Relaxed structures from a DFT study of CO on S's site in free-standing monolayer 2H-MoS2

They can include metastable forms and reference structures, such as a clean host or a free molecule. Learned potentials proposed many of the starting structures, and made any amorphous part.

A slab (CMo36OS71, charge +2), relaxed in r2SCAN+rVV10:
109
Lattice="19.0338 0 0 -9.5169 16.4837 0 0 0 19" pbc="T T F"
S 15.861 1.865 7.326
S -1.607 4.568 7.343
S 3.179 12.821 7.349
S 7.961 15.549 7.327
S -7.949 15.554 7.344
S 1.59 15.572 7.349
S 4.775 15.577 7.35
S -0.01 1.824 7.375
S 3.151 1.837 7.388
S 6.345 1.832 7.363
S 9.516 1.835 7.355
S 12.689 1.84 7.351
S 1.582 4.555 7.387
S 4.754 4.575 7.369
S 7.931 4.582 7.356
S 11.101 4.583 7.355
S 14.268 4.586 7.36
S -3.177 7.323 7.364
S -0.004 7.315 7.37
S 3.174 7.325 7.362
S 6.348 7.323 7.356
S 9.517 7.325 7.357
S 12.686 7.328 7.359
S -4.761 10.071 7.36
S -1.588 10.069 7.358
S 1.588 10.069 7.354
S 4.762 10.07 7.355
S 7.934 10.069 7.355
S 11.103 10.069 7.359
S -6.349 12.818 7.366
S -3.177 12.82 7.359
S 0 12.82 7.353
S 6.353 12.815 7.352
S 9.521 12.81 7.362
S -4.769 15.569 7.371
S -1.589 15.57 7.354
Mo 3.155 0.016 8.921
Mo 6.344 0 8.918
Mo 9.519 0.001 8.909
Mo 12.697 0.007 8.903
Mo 15.902 0.022 8.886
Mo 4.763 2.742 8.926
Mo 7.932 2.752 8.914
Mo 11.102 2.75 8.911
Mo 14.276 2.75 8.914
Mo 17.431 2.754 8.885
Mo 0.006 5.47 8.92
Mo 3.171 5.5 8.926
Mo 6.346 5.494 8.917
Mo 9.517 5.495 8.914
Mo 12.683 5.497 8.916
Mo 15.857 5.491 8.924
Mo -1.592 8.24 8.92
Mo 1.587 8.24 8.916
Mo 4.764 8.239 8.914
Mo 7.931 8.24 8.914
Mo 11.101 8.24 8.917
Mo 14.272 8.241 8.918
Mo -3.173 10.988 8.915
Mo 0.002 10.987 8.91
Mo 3.175 10.989 8.908
Mo 6.348 10.986 8.912
Mo 9.517 10.981 8.917
Mo 12.687 10.985 8.919
Mo -4.762 13.732 8.921
Mo -1.586 13.739 8.911
Mo 1.592 13.739 8.905
Mo 4.769 13.739 8.903
Mo 7.934 13.734 8.915
Mo 11.098 13.734 8.926
Mo 9.515 16.465 8.886
Mo 1.531 2.714 8.983
S 15.891 1.835 10.443
S 4.786 15.583 10.449
S 7.949 15.59 10.443
S 3.21 1.821 10.5
S 6.358 1.829 10.477
S 9.519 1.831 10.468
S 12.687 1.828 10.465
S -1.587 4.556 10.459
S 1.596 4.616 10.499
S 4.768 4.584 10.481
S 7.933 4.581 10.473
S 11.099 4.578 10.472
S 14.263 4.579 10.472
S -3.176 7.33 10.474
S -0.004 7.319 10.472
S 3.177 7.338 10.476
S 6.348 7.326 10.473
S 9.516 7.324 10.473
S 12.685 7.327 10.475
S -4.758 10.072 10.475
S -1.583 10.076 10.471
S 1.589 10.076 10.469
S 4.76 10.074 10.468
S 7.928 10.069 10.473
S 11.102 10.068 10.476
S -6.343 12.814 10.475
S -3.168 12.82 10.471
S 0.006 12.823 10.463
S 3.179 12.827 10.461
S 6.341 12.819 10.466
S 9.512 12.808 10.473
S -7.951 15.577 10.46
S -4.766 15.567 10.473
S -1.581 15.567 10.47
S 1.596 15.569 10.461
C 0.445 2.087 10.618
O 0.056 1.864 11.674

A slab (CMo36OS71, net moment 2 μB), relaxed in r2SCAN+rVV10:
109
Lattice="19.0338 0 0 -9.5169 16.4837 0 0 0 19" pbc="T T F"
S 0 1.831 7.445
S 3.18 1.832 7.469
S 6.346 1.832 7.5
S 9.518 1.832 7.505
S 12.689 1.832 7.5
S 15.855 1.832 7.469
S -1.589 4.584 7.469
S 1.591 4.584 7.469
S 4.761 4.579 7.496
S 7.932 4.579 7.505
S 11.103 4.579 7.505
S 14.275 4.579 7.497
S -3.173 7.326 7.5
S 0.001 7.327 7.496
S 3.175 7.326 7.5
S 6.346 7.326 7.505
S 9.518 7.326 7.507
S 12.689 7.326 7.505
S -4.758 10.073 7.505
S -1.586 10.073 7.504
S 1.587 10.073 7.504
S 4.76 10.073 7.505
S 7.931 10.072 7.505
S 11.104 10.072 7.505
S -6.345 12.819 7.5
S -3.172 12.82 7.503
S 0.001 12.82 7.505
S 3.173 12.819 7.504
S 6.346 12.819 7.5
S 9.517 12.819 7.496
S -7.927 15.561 7.469
S -4.756 15.567 7.495
S -1.585 15.568 7.503
S 1.586 15.568 7.504
S 4.758 15.567 7.496
S 7.928 15.561 7.469
Mo 0 0.011 9.006
Mo 3.161 0.006 9.036
Mo 15.874 0.006 9.036
Mo -1.576 2.741 9.006
Mo 1.577 2.741 9.006
Mo 4.75 2.746 9.048
Mo 14.285 2.746 9.048
Mo -3.167 5.487 9.048
Mo 0.001 5.48 9.036
Mo 3.168 5.487 9.048
Mo -7.934 13.744 9.047
Mo 7.935 13.744 9.048
Mo 6.342 0.001 9.055
Mo 9.518 0 9.06
Mo 12.693 0.001 9.055
Mo 7.929 2.747 9.06
Mo 11.106 2.747 9.06
Mo 6.343 5.493 9.058
Mo 9.518 5.494 9.062
Mo 12.692 5.493 9.059
Mo -4.757 8.239 9.06
Mo -1.585 8.238 9.055
Mo 1.587 8.238 9.055
Mo 4.758 8.239 9.06
Mo 7.931 8.242 9.062
Mo 11.104 8.242 9.062
Mo -6.345 10.991 9.06
Mo -3.172 10.988 9.06
Mo 0.001 10.987 9.06
Mo 3.173 10.988 9.06
Mo 6.346 10.99 9.06
Mo 9.518 10.991 9.058
Mo -4.761 13.738 9.055
Mo -1.587 13.737 9.06
Mo 1.588 13.737 9.06
Mo 4.762 13.738 9.055
C 0 1.831 10.366
S 3.138 1.834 10.588
S 6.334 1.832 10.61
S 9.517 1.831 10.616
S 12.701 1.832 10.61
S 15.897 1.834 10.589
S -1.571 4.547 10.589
S 1.572 4.547 10.589
S 4.751 4.573 10.608
S 7.928 4.577 10.616
S 11.107 4.577 10.616
S 14.285 4.573 10.608
S -3.167 7.316 10.61
S 0.001 7.308 10.603
S 3.168 7.315 10.61
S 6.343 7.323 10.616
S 9.518 7.326 10.618
S 12.692 7.324 10.616
S -4.758 10.073 10.616
S -1.585 10.068 10.614
S 1.586 10.068 10.614
S 4.759 10.073 10.616
S 7.932 10.076 10.616
S 11.103 10.076 10.616
S -6.35 12.829 10.61
S -3.176 12.823 10.614
S 0.001 12.82 10.615
S 3.177 12.823 10.614
S 6.352 12.829 10.61
S 9.518 12.83 10.608
S -7.95 15.596 10.588
S -4.773 15.576 10.603
S -1.59 15.569 10.614
S 1.591 15.569 10.614
S 4.774 15.576 10.603
S 7.951 15.596 10.589
O -0.001 1.832 11.555

A slab (CMo36OS71), relaxed in r2SCAN+rVV10:
109
Lattice="19.0338 0 0 -9.5169 16.4837 0 0 0 19" pbc="T T F"
S -0.004 1.829 7.43
S 3.193 1.812 7.448
S 15.854 1.845 7.432
S 1.58 4.605 7.449
S 7.939 15.553 7.431
S 6.352 1.828 7.476
S 9.52 1.831 7.481
S 12.691 1.837 7.478
S -1.588 4.557 7.477
S 4.765 4.582 7.466
S 7.938 4.58 7.48
S 11.107 4.581 7.486
S 14.278 4.579 7.486
S -3.171 7.322 7.491
S -0.005 7.322 7.487
S 3.173 7.332 7.477
S 6.35 7.331 7.48
S 9.523 7.329 7.489
S 12.693 7.327 7.495
S -4.76 10.072 7.499
S -1.591 10.069 7.495
S 1.582 10.071 7.485
S 4.76 10.075 7.482
S 7.935 10.075 7.486
S 11.106 10.075 7.495
S -6.347 12.823 7.491
S -3.178 12.818 7.494
S -0.006 12.816 7.486
S 3.168 12.815 7.476
S 6.35 12.818 7.477
S 9.519 12.822 7.485
S -7.949 15.576 7.475
S -4.764 15.564 7.486
S -1.59 15.564 7.484
S 1.58 15.566 7.476
S 4.75 15.562 7.46
Mo 3.164 0.018 9.028
Mo 6.341 0.001 9.038
Mo 9.516 -0.001 9.036
Mo 12.69 0 9.025
Mo 15.876 0.007 8.994
Mo 18.955 0.028 8.991
Mo 4.758 2.75 9.021
Mo 7.933 2.747 9.035
Mo 11.107 2.747 9.038
Mo 14.29 2.74 9.034
Mo 17.433 2.664 8.993
Mo 1.596 2.752 8.985
Mo 0.012 5.477 9.029
Mo 3.174 5.491 9.021
Mo 6.347 5.495 9.031
Mo 9.52 5.494 9.042
Mo 12.693 5.49 9.046
Mo 15.866 5.483 9.037
Mo -1.586 8.233 9.048
Mo 1.586 8.237 9.038
Mo 4.76 8.242 9.035
Mo 7.933 8.243 9.042
Mo 11.105 8.242 9.05
Mo -0.001 10.986 9.044
Mo 3.172 10.988 9.037
Mo 6.347 10.992 9.038
Mo 9.515 10.994 9.045
Mo -7.938 13.746 9.036
Mo -4.765 13.739 9.048
Mo -1.589 13.736 9.044
Mo 1.586 13.735 9.034
Mo 4.759 13.735 9.025
Mo 7.932 13.752 9.033
Mo -4.755 8.237 9.053
Mo -6.346 10.994 9.052
Mo -3.174 10.988 9.052
C 0.223 1.956 10.397
S 3.16 1.848 10.575
S 6.338 1.836 10.586
S 9.518 1.83 10.592
S 12.699 1.825 10.586
S 15.894 1.799 10.584
S -1.574 4.513 10.557
S 1.595 4.558 10.575
S 4.757 4.577 10.58
S 7.929 4.578 10.591
S 11.105 4.574 10.599
S 14.285 4.568 10.596
S -3.166 7.31 10.604
S 0.004 7.306 10.593
S 3.174 7.317 10.587
S 6.343 7.324 10.592
S 9.516 7.325 10.6
S 12.691 7.321 10.605
S -4.759 10.072 10.608
S -1.584 10.068 10.604
S 1.588 10.069 10.596
S 4.759 10.074 10.592
S 7.928 10.077 10.598
S 11.1 10.077 10.605
S -6.355 12.834 10.604
S -3.175 12.824 10.604
S 0.003 12.822 10.596
S 3.176 12.824 10.587
S 6.344 12.832 10.586
S 9.513 12.834 10.595
S -7.982 15.611 10.557
S -4.773 15.58 10.593
S -1.589 15.571 10.596
S 1.591 15.568 10.587
S 4.773 15.576 10.566
S 7.921 15.612 10.583
O 0.098 1.886 11.57

A slab (CMo36OS71, charge +1, net moment 1 μB), relaxed in r2SCAN+rVV10:
109
Lattice="19.0338 0 0 -9.5169 16.4837 0 0 0 19" pbc="T T F"
S -0.009 1.837 7.446
S 3.17 1.833 7.442
S 15.863 1.858 7.435
S -1.607 4.565 7.435
S 1.597 4.574 7.429
S -7.934 15.569 7.442
S 7.941 15.562 7.429
S 6.345 1.833 7.454
S 9.518 1.834 7.456
S 12.691 1.838 7.457
S 4.762 4.58 7.452
S 7.933 4.58 7.455
S 11.102 4.581 7.458
S 14.27 4.582 7.459
S -3.177 7.322 7.457
S 0 7.315 7.454
S 3.177 7.324 7.451
S 6.348 7.327 7.453
S 9.518 7.326 7.456
S 12.687 7.326 7.458
S -4.76 10.072 7.456
S -1.587 10.069 7.453
S 1.588 10.07 7.45
S 4.762 10.072 7.453
S 7.932 10.071 7.453
S 11.103 10.072 7.456
S -6.346 12.82 7.455
S -3.174 12.821 7.455
S 0.001 12.82 7.453
S 3.177 12.821 7.45
S 6.349 12.819 7.451
S 9.518 12.817 7.452
S -4.761 15.57 7.457
S -1.587 15.57 7.455
S 1.59 15.571 7.453
S 4.768 15.574 7.453
Mo 3.161 0.007 9.003
Mo 6.342 0.003 9.012
Mo 9.519 0.001 9.011
Mo 12.695 0.005 9.009
Mo 15.895 0.012 8.994
Mo 19.02 0.006 8.992
Mo 7.93 2.749 9.012
Mo 11.103 2.749 9.014
Mo 17.442 2.75 8.988
Mo 1.575 2.756 8.992
Mo 4.756 2.751 9.008
Mo 14.28 2.751 9.016
Mo 0.007 5.461 8.995
Mo 3.169 5.487 9.007
Mo 6.345 5.496 9.01
Mo 9.516 5.496 9.014
Mo 12.687 5.496 9.016
Mo 15.861 5.49 9.016
Mo -4.76 8.241 9.014
Mo -1.587 8.235 9.009
Mo 1.589 8.235 9.006
Mo 4.76 8.239 9.009
Mo 7.931 8.242 9.012
Mo 11.102 8.242 9.014
Mo -6.346 10.99 9.012
Mo -3.172 10.988 9.011
Mo 0.002 10.985 9.007
Mo 3.175 10.988 9.007
Mo 6.348 10.989 9.009
Mo 9.516 10.988 9.01
Mo -4.762 13.738 9.012
Mo -1.586 13.737 9.01
Mo 1.591 13.737 9.007
Mo 4.766 13.738 9.005
Mo 7.936 13.744 9.007
Mo 11.099 13.737 9.008
C 0.193 1.725 10.421
S 15.887 1.832 10.549
S -1.574 4.557 10.548
S 3.162 1.841 10.558
S 6.342 1.834 10.567
S 9.516 1.831 10.569
S 12.689 1.83 10.568
S 1.58 4.562 10.564
S 4.76 4.58 10.565
S 7.929 4.58 10.569
S 11.1 4.579 10.572
S 14.271 4.581 10.573
S -3.171 7.327 10.568
S 0.002 7.303 10.554
S 3.172 7.322 10.563
S 6.345 7.327 10.568
S 9.516 7.327 10.571
S 12.688 7.329 10.572
S -4.759 10.075 10.569
S -1.583 10.069 10.564
S 1.588 10.068 10.562
S 4.76 10.073 10.565
S 7.93 10.073 10.568
S 11.102 10.075 10.569
S -6.348 12.823 10.567
S -3.172 12.821 10.567
S 0.004 12.819 10.563
S 3.178 12.823 10.562
S 6.348 12.824 10.563
S 9.516 12.819 10.566
S -7.944 15.573 10.558
S -4.769 15.574 10.565
S -1.586 15.568 10.566
S 1.592 15.568 10.564
S 4.78 15.579 10.554
S 7.943 15.582 10.565
O 0.007 1.83 11.571

A slab (CMo36OS71, charge +1, net moment 1 μB), relaxed in HSE06:
109
Lattice="18.902 0 0 -9.451 16.3696 0 0 0 19" pbc="T T F"
S -0.006 1.83 7.428
S 3.15 1.823 7.412
S 6.302 1.822 7.423
S 9.452 1.823 7.425
S 12.603 1.826 7.427
S 15.759 1.848 7.412
S -1.602 4.533 7.398
S 1.591 4.54 7.392
S 4.728 4.549 7.421
S 7.877 4.55 7.423
S 14.171 4.55 7.426
S 11.025 4.55 7.425
S -3.157 7.273 7.42
S -0.001 7.265 7.416
S 3.154 7.274 7.416
S 6.303 7.277 7.419
S 9.451 7.277 7.422
S 12.598 7.277 7.422
S -4.727 10.005 7.42
S -1.576 10.002 7.417
S 1.577 10.003 7.416
S 4.727 10.004 7.419
S 7.876 10.004 7.419
S 11.025 10.005 7.42
S -6.302 12.736 7.423
S -3.151 12.735 7.422
S 0.002 12.735 7.42
S 3.154 12.736 7.419
S 6.302 12.733 7.421
S 9.451 12.735 7.422
S -7.873 15.472 7.425
S -4.726 15.465 7.428
S -1.574 15.465 7.424
S 1.58 15.466 7.424
S 4.735 15.471 7.428
S 7.884 15.464 7.422
Mo 1.57 2.749 8.943
Mo -0.006 0.022 8.988
Mo 3.142 0.003 8.97
Mo 6.301 0.005 8.973
Mo 9.453 0.004 8.972
Mo 12.607 0.008 8.973
Mo 15.779 0.01 8.968
Mo -1.576 2.749 8.95
Mo 4.725 2.732 8.969
Mo 7.875 2.732 8.972
Mo 11.027 2.733 8.974
Mo 14.178 2.734 8.978
Mo 0.002 5.425 8.95
Mo 3.145 5.453 8.966
Mo 6.301 5.46 8.969
Mo 9.45 5.46 8.972
Mo 12.599 5.461 8.974
Mo 15.75 5.456 8.973
Mo -4.728 8.186 8.969
Mo -1.577 8.179 8.963
Mo 1.577 8.18 8.961
Mo 4.726 8.184 8.967
Mo 7.876 8.187 8.969
Mo 11.024 8.188 8.97
Mo -6.303 10.915 8.969
Mo -3.15 10.913 8.967
Mo 0.002 10.911 8.964
Mo 3.152 10.914 8.966
Mo 6.302 10.914 8.968
Mo 9.45 10.915 8.969
Mo -7.878 13.645 8.972
Mo -4.726 13.644 8.972
Mo -1.574 13.643 8.969
Mo 1.579 13.644 8.968
Mo 4.73 13.645 8.969
Mo 7.876 13.646 8.971
C 0.122 1.487 10.503
S 3.137 1.833 10.507
S 6.3 1.824 10.521
S 9.45 1.822 10.521
S 12.6 1.822 10.523
S 15.775 1.83 10.503
S -1.562 4.538 10.502
S 1.563 4.532 10.512
S 4.725 4.552 10.516
S 7.874 4.551 10.52
S 11.023 4.552 10.522
S 14.171 4.555 10.524
S -3.15 7.28 10.516
S 0.001 7.255 10.5
S 3.148 7.274 10.513
S 6.3 7.278 10.518
S 9.45 7.279 10.519
S 12.599 7.281 10.52
S -4.726 10.006 10.516
S -1.572 10 10.512
S 1.575 9.999 10.511
S 4.725 10.004 10.515
S 7.875 10.005 10.518
S 11.025 10.006 10.518
S -6.3 12.732 10.518
S -3.149 12.732 10.517
S 0.003 12.73 10.514
S 3.153 12.733 10.516
S 6.3 12.731 10.518
S 9.45 12.729 10.52
S -7.867 15.449 10.528
S -4.728 15.465 10.519
S -1.573 15.462 10.519
S 1.579 15.462 10.518
S 4.739 15.47 10.514
S 7.874 15.456 10.528
O 0.019 1.8 11.608

A slab (CMo36OS71, net moment 2 μB), relaxed in HSE06:
109
Lattice="18.902 0 0 -9.451 16.3696 0 0 0 19" pbc="T T F"
S 0 1.819 7.446
S 3.155 1.82 7.465
S 6.301 1.82 7.491
S 9.451 1.819 7.496
S 12.601 1.82 7.492
S 15.747 1.819 7.465
S 4.727 4.548 7.489
S 7.877 4.547 7.496
S 11.026 4.547 7.496
S 14.176 4.547 7.489
S -1.578 4.551 7.465
S 1.579 4.551 7.465
S -3.151 7.275 7.491
S 0 7.276 7.489
S 3.152 7.275 7.492
S 6.301 7.276 7.496
S 9.451 7.275 7.497
S 12.601 7.276 7.496
S -4.726 10.003 7.496
S -1.575 10.004 7.495
S 1.576 10.004 7.495
S 4.726 10.003 7.496
S 7.876 10.003 7.496
S 11.026 10.003 7.496
S -6.301 12.731 7.491
S -3.15 12.731 7.495
S 0 12.732 7.496
S 3.151 12.731 7.495
S 6.301 12.731 7.492
S 9.451 12.731 7.489
S -7.874 15.455 7.465
S -4.725 15.46 7.488
S -1.575 15.46 7.495
S 1.575 15.46 7.495
S 4.725 15.46 7.489
S 7.874 15.455 7.465
Mo 0 0.011 8.996
Mo 3.14 0.006 9.023
Mo 6.298 0.001 9.039
Mo 9.451 0 9.043
Mo 12.605 0.001 9.039
Mo 15.763 0.006 9.023
Mo -1.565 2.723 8.996
Mo 1.566 2.722 8.996
Mo 4.718 2.728 9.033
Mo 7.874 2.728 9.042
Mo 11.028 2.728 9.042
Mo 14.184 2.728 9.033
Mo -3.146 5.45 9.033
Mo 0 5.444 9.023
Mo 3.146 5.45 9.033
Mo 6.299 5.455 9.041
Mo 9.451 5.456 9.044
Mo 12.603 5.455 9.041
Mo -4.724 8.183 9.042
Mo -1.575 8.181 9.039
Mo 1.575 8.181 9.039
Mo 4.725 8.183 9.042
Mo 7.876 8.185 9.044
Mo 11.027 8.185 9.044
Mo -6.302 10.915 9.042
Mo -3.151 10.913 9.043
Mo 0 10.912 9.043
Mo 3.151 10.913 9.043
Mo 6.302 10.915 9.042
Mo 9.451 10.915 9.041
Mo -7.879 13.648 9.032
Mo -4.728 13.643 9.039
Mo -1.576 13.642 9.043
Mo 1.576 13.642 9.043
Mo 4.729 13.643 9.039
Mo 7.879 13.648 9.033
C 0.001 1.819 10.375
S 3.121 1.822 10.568
S 6.291 1.82 10.585
S 9.451 1.819 10.59
S 12.611 1.82 10.586
S 15.781 1.822 10.568
S -1.563 4.52 10.568
S 1.563 4.52 10.568
S 4.719 4.543 10.584
S 7.873 4.546 10.59
S 11.029 4.546 10.59
S 14.184 4.543 10.584
S -3.146 7.266 10.585
S 0 7.26 10.58
S 3.147 7.266 10.586
S 6.299 7.273 10.59
S 9.451 7.275 10.592
S 12.603 7.273 10.59
S -4.726 10.003 10.59
S -1.575 9.999 10.589
S 1.575 9.999 10.589
S 4.726 10.003 10.59
S 7.877 10.006 10.59
S 11.026 10.006 10.59
S -6.306 12.739 10.585
S -3.154 12.734 10.589
S 0 12.732 10.59
S 3.154 12.734 10.589
S 6.307 12.739 10.586
S 9.451 12.74 10.584
S -7.893 15.484 10.568
S -4.739 15.468 10.58
S -1.579 15.462 10.589
S 1.579 15.462 10.589
S 4.739 15.468 10.58
S 7.893 15.484 10.568
O -0.001 1.819 11.554

A slab (CMo36OS71), relaxed in HSE06:
109
Lattice="18.902 0 0 -9.451 16.3696 0 0 0 19" pbc="T T F"
S -0.003 1.817 7.427
S 3.169 1.799 7.444
S 15.747 1.835 7.426
S 1.568 4.573 7.444
S 7.887 15.448 7.426
S 4.716 15.455 7.449
S 6.307 1.815 7.467
S 9.454 1.819 7.471
S 12.603 1.824 7.468
S -1.576 4.523 7.471
S 7.883 4.549 7.47
S 11.03 4.549 7.476
S 14.179 4.547 7.477
S 4.731 4.55 7.458
S -3.15 7.27 7.482
S -0.006 7.27 7.479
S 3.151 7.282 7.467
S 6.305 7.28 7.47
S 9.456 7.278 7.479
S 12.605 7.276 7.485
S -4.727 10.002 7.489
S -1.581 9.999 7.485
S 1.57 10.001 7.475
S 4.727 10.006 7.471
S 7.88 10.006 7.476
S 11.028 10.006 7.485
S -6.304 12.735 7.482
S -3.157 12.729 7.485
S -0.007 12.727 7.476
S 3.145 12.727 7.466
S 6.306 12.73 7.468
S 9.453 12.734 7.476
S -7.896 15.471 7.471
S -4.733 15.457 7.478
S -1.58 15.456 7.475
S 1.568 15.458 7.466
Mo 3.141 0.017 9.014
Mo 6.297 0.001 9.021
Mo 9.449 -0.001 9.018
Mo 12.601 0 9.006
Mo 15.763 0.006 8.978
Mo 18.821 0.031 8.979
Mo 17.313 2.642 8.98
Mo 1.586 2.734 8.977
Mo 4.726 2.731 9.004
Mo 7.878 2.729 9.017
Mo 11.03 2.728 9.02
Mo 14.19 2.72 9.017
Mo 0.01 5.44 9.014
Mo 15.755 5.445 9.021
Mo 3.153 5.455 9.005
Mo 6.303 5.458 9.013
Mo 9.454 5.457 9.023
Mo 12.604 5.452 9.028
Mo -4.723 8.18 9.034
Mo -1.576 8.176 9.031
Mo 1.574 8.181 9.021
Mo 4.727 8.186 9.017
Mo 7.877 8.187 9.023
Mo 11.028 8.186 9.031
Mo -6.303 10.918 9.034
Mo -3.153 10.912 9.034
Mo -0.002 10.91 9.027
Mo 3.149 10.912 9.018
Mo 6.302 10.916 9.019
Mo 9.449 10.918 9.027
Mo -4.733 13.645 9.031
Mo -1.578 13.641 9.026
Mo 1.574 13.64 9.016
Mo 4.725 13.641 9.006
Mo 11.018 13.65 9.02
Mo 7.876 13.657 9.017
C 0.237 1.954 10.41
S -1.567 4.483 10.535
S -7.927 15.499 10.535
S 4.738 15.467 10.54
S 3.144 1.835 10.553
S 6.296 1.824 10.561
S 9.452 1.818 10.565
S 12.61 1.812 10.561
S 15.782 1.784 10.56
S 1.586 4.533 10.553
S 4.725 4.547 10.554
S 7.874 4.547 10.565
S 11.027 4.542 10.572
S 14.185 4.537 10.57
S -3.145 7.26 10.579
S 0.003 7.257 10.569
S 3.152 7.268 10.561
S 6.299 7.274 10.565
S 9.45 7.274 10.573
S 12.602 7.27 10.578
S -4.727 10.002 10.582
S -1.574 9.999 10.578
S 1.577 10 10.57
S 4.725 10.005 10.566
S 7.872 10.007 10.572
S 11.022 10.007 10.578
S -6.312 12.744 10.578
S -3.154 12.736 10.578
S 0.002 12.733 10.57
S 3.153 12.735 10.56
S 6.299 12.743 10.561
S 9.446 12.744 10.57
S -4.74 15.472 10.568
S -1.578 15.463 10.57
S 1.579 15.461 10.56
S 7.861 15.503 10.56
O 0.114 1.886 11.574

A slab (CMo36OS71), relaxed in HSE06:
109
Lattice="18.902 0 0 -9.451 16.3696 0 0 0 19" pbc="T T F"
S -0.007 1.815 7.435
S 15.74 1.821 7.44
S 7.873 15.448 7.441
S 3.156 1.81 7.458
S 6.3 1.818 7.477
S 9.449 1.818 7.48
S 12.598 1.819 7.474
S -1.576 4.548 7.453
S 4.726 4.547 7.473
S 7.876 4.546 7.479
S 11.025 4.547 7.479
S 14.175 4.546 7.473
S 1.571 4.557 7.458
S -3.151 7.276 7.476
S -0.001 7.276 7.477
S 3.15 7.275 7.478
S 6.301 7.275 7.48
S 9.451 7.275 7.481
S 12.601 7.275 7.481
S -4.727 10.003 7.482
S -1.577 10.002 7.482
S 1.573 10.002 7.481
S 4.724 10.002 7.48
S 7.875 10.002 7.48
S 11.026 10.003 7.481
S -6.301 12.731 7.477
S -3.152 12.73 7.482
S -0.003 12.73 7.482
S 3.147 12.728 7.478
S 6.3 12.728 7.475
S 9.45 12.731 7.474
S -7.876 15.459 7.454
S -4.726 15.458 7.477
S -1.577 15.458 7.48
S 1.571 15.458 7.477
S 4.72 15.456 7.469
Mo 3.145 0.011 9.013
Mo 6.298 0 9.026
Mo 9.449 -0.001 9.027
Mo 12.601 0 9.02
Mo 15.761 0.005 9.001
Mo 18.876 0.006 8.975
Mo 1.561 2.72 8.997
Mo 4.718 2.729 9.019
Mo 7.874 2.728 9.027
Mo 11.027 2.727 9.026
Mo 14.183 2.724 9.017
Mo 17.318 2.703 8.973
Mo 0.007 5.446 9.013
Mo 3.148 5.449 9.019
Mo -3.148 5.45 9.015
Mo 6.299 5.455 9.025
Mo 9.451 5.456 9.028
Mo 12.602 5.454 9.025
Mo -4.725 8.182 9.028
Mo -1.576 8.18 9.027
Mo 1.574 8.182 9.026
Mo 4.724 8.183 9.027
Mo 7.875 8.184 9.028
Mo 11.026 8.184 9.029
Mo -6.303 10.914 9.028
Mo -3.152 10.912 9.03
Mo -0.001 10.911 9.029
Mo 3.149 10.912 9.028
Mo 6.301 10.913 9.027
Mo 9.449 10.915 9.026
Mo -7.88 13.646 9.016
Mo -4.73 13.642 9.027
Mo -1.577 13.641 9.029
Mo 1.574 13.64 9.026
Mo 4.726 13.64 9.021
Mo 7.876 13.649 9.018
C 0.177 1.921 10.409
S -1.568 4.511 10.543
S -7.904 15.485 10.544
S 3.133 1.823 10.562
S 6.293 1.82 10.571
S 9.45 1.818 10.574
S 12.609 1.817 10.568
S 15.78 1.809 10.553
S 1.57 4.53 10.562
S 4.721 4.544 10.569
S 7.873 4.546 10.574
S 11.028 4.545 10.574
S 14.183 4.541 10.567
S -3.148 7.264 10.572
S -0.001 7.262 10.569
S 3.148 7.267 10.571
S 6.299 7.273 10.575
S 9.451 7.274 10.576
S 12.602 7.272 10.575
S -4.728 10.002 10.576
S -1.576 9.999 10.576
S 1.574 10 10.576
S 4.725 10.003 10.575
S 7.875 10.005 10.575
S 11.024 10.005 10.575
S -6.309 12.739 10.572
S -3.155 12.733 10.576
S -0.001 12.731 10.576
S 3.152 12.733 10.573
S 6.303 12.738 10.569
S 9.45 12.74 10.568
S -4.737 15.466 10.569
S -1.579 15.461 10.575
S 1.578 15.461 10.572
S 4.736 15.466 10.558
S 7.881 15.489 10.554
O 0.008 1.827 11.565
